Relaxed point defects in Mg4CdTe5 (P3m1)

Each is one defect in a periodic cell, named by the atoms that it adds and removes. Nearby atoms may have rearranged, and its site needn't be the most stable one. Unless it was free, the lattice is the bulk crystal's, which may come from another functional.

N in place of one Te atom (Cd8Mg32NTe39, charge +1, atomic moments summing to 1.2 μB), relaxed in r2SCAN+rVV10:
80
Lattice="9.1393 0 0 4.5697 7.9149 0 0 0 37.2344" pbc="T T T"
Te 4.577 2.668 0.692
Te 6.839 6.598 0.69
Te 11.447 6.603 0.693
Te 9.142 2.651 0.752
Mg 4.572 2.642 3.529
Mg 6.849 6.59 3.527
Mg 11.429 6.593 3.53
Mg 9.137 2.634 3.576
Te 2.286 3.956 4.477
Te 6.846 3.956 4.484
Te 4.568 7.903 4.486
Te 9.136 7.912 4.457
Mg 0.014 0.014 7.307
Mg 4.583 0.014 7.281
Mg 2.303 3.974 7.3
Mg 6.867 3.976 7.305
Te 4.589 2.652 8.244
Te 9.158 2.659 8.247
Te 6.875 6.617 8.248
Te 11.439 6.616 8.246
Mg 4.569 2.636 11.052
Mg 9.139 2.638 11.056
Mg 6.855 6.595 11.056
Mg 11.423 6.595 11.054
Te 2.283 3.954 12.017
Te 6.851 3.954 12.017
Te 4.567 7.912 12.017
Te 9.137 7.912 12.016
Mg 0.021 0.018 14.816
Mg 4.591 0.017 14.81
Mg 2.306 3.973 14.816
Mg 6.876 3.972 14.816
Te 4.593 2.652 15.771
Te 9.163 2.656 15.774
Te 6.88 6.614 15.766
Te 11.445 6.614 15.768
Cd 4.531 2.595 18.589
Cd 9.098 2.606 18.595
Cd 6.824 6.569 18.582
Cd 11.377 6.57 18.585
Te 6.837 3.953 19.657
Te 11.417 3.951 19.657
Te 4.56 7.897 19.655
Te 9.126 7.903 19.694
Mg 4.592 0.02 22.509
Mg 2.324 3.989 22.456
Mg 6.858 3.995 22.457
Mg 4.596 7.905 22.455
Te 9.163 2.655 23.293
Te 4.596 2.672 23.418
Te 6.872 6.612 23.437
Te 11.459 6.611 23.424
Cd 9.101 2.603 26.086
Cd 4.521 2.618 26.254
Cd 6.759 6.521 26.284
Cd 11.399 6.526 26.262
Te 9.122 7.89 27.232
Te 9.119 0.064 27.324
Te 6.904 3.892 27.322
Te 11.359 3.901 27.304
Mg 4.639 0.058 30.095
Mg 9.164 0.687 30.194
Mg 7.45 3.647 30.202
Mg 10.867 3.642 30.214
Te 4.587 2.784 30.608
Te 6.852 6.6 30.611
Te 11.541 6.55 30.607
N 9.163 2.661 30.775
Mg 9.136 2.639 32.817
Mg 4.529 2.619 33.394
Mg 6.765 6.541 33.413
Mg 11.401 6.553 33.397
Te 9.085 0.09 34.153
Te 6.901 3.861 34.156
Te 11.322 3.886 34.186
Te 9.085 7.871 34.247
Mg 9.139 0.044 36.991
Mg 6.881 3.95 36.992
Mg 11.401 3.954 37.016
Mg 4.568 0.008 37.07

N in place of one Te atom (Cd8Mg32NTe39, atomic moments summing to 0.6 μB), relaxed in r2SCAN+rVV10:
80
Lattice="9.1393 0 0 4.5697 7.9149 0 0 0 37.2344" pbc="T T T"
Te 4.578 2.674 0.718
Te 6.845 6.597 0.718
Te 11.45 6.6 0.717
Te 9.144 2.646 0.781
Mg 4.563 2.643 3.532
Mg 6.84 6.586 3.532
Mg 11.424 6.587 3.531
Mg 9.129 2.63 3.581
Te 6.839 3.953 4.512
Te 11.416 3.952 4.506
Te 9.129 7.909 4.474
Te 13.699 7.899 4.512
Mg 0.009 0.009 7.318
Mg 4.578 0.011 7.29
Mg 2.297 3.97 7.313
Mg 6.861 3.97 7.318
Te 4.582 2.647 8.263
Te 9.153 2.653 8.264
Te 6.871 6.612 8.264
Te 11.432 6.612 8.262
Mg 4.561 2.632 11.071
Mg 9.131 2.633 11.072
Mg 6.847 6.591 11.073
Mg 11.415 6.59 11.07
Te 6.843 3.95 12.024
Te 11.413 3.95 12.024
Te 9.129 7.908 12.02
Te 13.697 7.907 12.024
Mg 0.006 0.01 14.833
Mg 4.577 0.006 14.826
Mg 2.292 3.964 14.833
Mg 6.864 3.962 14.833
Te 4.581 2.644 15.766
Te 9.152 2.649 15.774
Te 6.866 6.606 15.762
Te 11.432 6.606 15.766
Cd 4.55 2.61 18.604
Cd 9.118 2.619 18.618
Cd 6.849 6.585 18.599
Cd 11.395 6.583 18.603
Te 2.287 3.958 19.635
Te 6.844 3.961 19.635
Te 4.569 7.9 19.633
Te 9.139 7.913 19.684
Mg 2.328 3.986 22.434
Mg 6.851 3.992 22.436
Mg 4.596 7.896 22.434
Mg 4.588 0.013 22.503
Te 9.162 2.652 23.239
Te 4.594 2.668 23.399
Te 6.868 6.606 23.423
Te 11.461 6.607 23.402
Cd 9.124 2.618 26.033
Cd 4.536 2.632 26.251
Cd 6.757 6.521 26.289
Cd 11.42 6.539 26.256
Te 9.139 7.904 27.191
Te 9.135 0.101 27.295
Te 6.939 3.887 27.289
Te 11.372 3.913 27.281
Mg 4.637 0.057 30.037
Mg 9.154 0.683 30.172
Mg 7.445 3.64 30.174
Mg 10.863 3.637 30.179
Te 4.577 2.773 30.608
Te 11.529 6.545 30.608
Te 6.852 6.598 30.619
N 9.158 2.658 30.767
Mg 9.141 2.644 32.807
Mg 4.535 2.626 33.377
Mg 6.779 6.55 33.397
Mg 11.403 6.564 33.379
Te 9.094 0.095 34.176
Te 6.911 3.867 34.181
Te 11.326 3.895 34.207
Te 9.093 7.882 34.278
Mg 9.143 0.043 36.987
Mg 6.889 3.948 36.99
Mg 11.396 3.951 37.007
Mg 4.573 0.012 37.068

N in place of one Te atom (Cd8Mg32NTe39, charge -1), relaxed in r2SCAN+rVV10:
80
Lattice="9.1393 0 0 4.5697 7.9149 0 0 0 37.2344" pbc="T T T"
Te 4.583 2.687 0.74
Te 6.851 6.602 0.742
Te 11.464 6.599 0.743
Te 9.151 2.652 0.797
Mg 4.562 2.643 3.522
Mg 6.839 6.583 3.523
Mg 11.427 6.585 3.524
Mg 9.129 2.628 3.571
Te 6.838 3.951 4.529
Te 11.416 3.951 4.522
Te 4.561 7.898 4.531
Te 9.129 7.906 4.489
Mg 0.01 0.008 7.32
Mg 4.579 0.011 7.288
Mg 2.297 3.969 7.314
Mg 6.862 3.969 7.319
Te 4.582 2.646 8.273
Te 9.153 2.652 8.276
Te 6.873 6.611 8.274
Te 11.432 6.611 8.272
Mg 4.562 2.632 11.08
Mg 9.132 2.632 11.083
Mg 6.848 6.59 11.081
Mg 11.416 6.59 11.078
Te 6.844 3.95 12.024
Te 11.414 3.95 12.022
Te 9.13 7.907 12.02
Te 13.699 7.906 12.024
Mg 4.574 0.007 14.837
Mg 9.143 0.009 14.847
Mg 2.288 3.963 14.844
Mg 6.86 3.962 14.846
Te 4.577 2.645 15.759
Te 9.147 2.648 15.766
Te 6.864 6.606 15.755
Te 11.428 6.605 15.758
Cd 4.541 2.605 18.626
Cd 9.114 2.617 18.642
Cd 6.845 6.582 18.62
Cd 11.384 6.58 18.625
Te 6.835 3.956 19.62
Te 11.419 3.955 19.632
Te 4.561 7.895 19.618
Te 9.127 7.908 19.679
Mg 4.57 0.002 22.547
Mg 2.315 3.978 22.474
Mg 6.829 3.985 22.464
Mg 4.579 7.88 22.462
Te 9.144 2.642 23.207
Te 4.579 2.658 23.394
Te 6.852 6.597 23.405
Te 11.443 6.599 23.394
Cd 9.155 2.646 26.042
Cd 4.563 2.641 26.308
Cd 6.772 6.542 26.347
Cd 11.436 6.571 26.313
Te 9.119 0.11 27.248
Te 6.933 3.883 27.247
Te 11.376 3.922 27.241
Te 9.12 7.896 27.151
Mg 4.593 0.014 30.007
Mg 9.147 0.669 30.117
Mg 7.435 3.633 30.121
Mg 10.865 3.635 30.125
Te 4.578 2.733 30.616
Te 6.823 6.578 30.614
Te 11.505 6.558 30.616
N 9.155 2.651 30.735
Mg 9.149 2.643 32.768
Mg 4.565 2.634 33.354
Mg 6.831 6.579 33.351
Mg 11.425 6.586 33.354
Te 9.124 0.098 34.192
Te 6.931 3.889 34.193
Te 11.344 3.906 34.207
Te 9.125 7.9 34.321
Mg 9.153 0.05 36.962
Mg 6.898 3.955 36.963
Mg 11.401 3.954 36.971
Mg 4.585 0.019 37.069
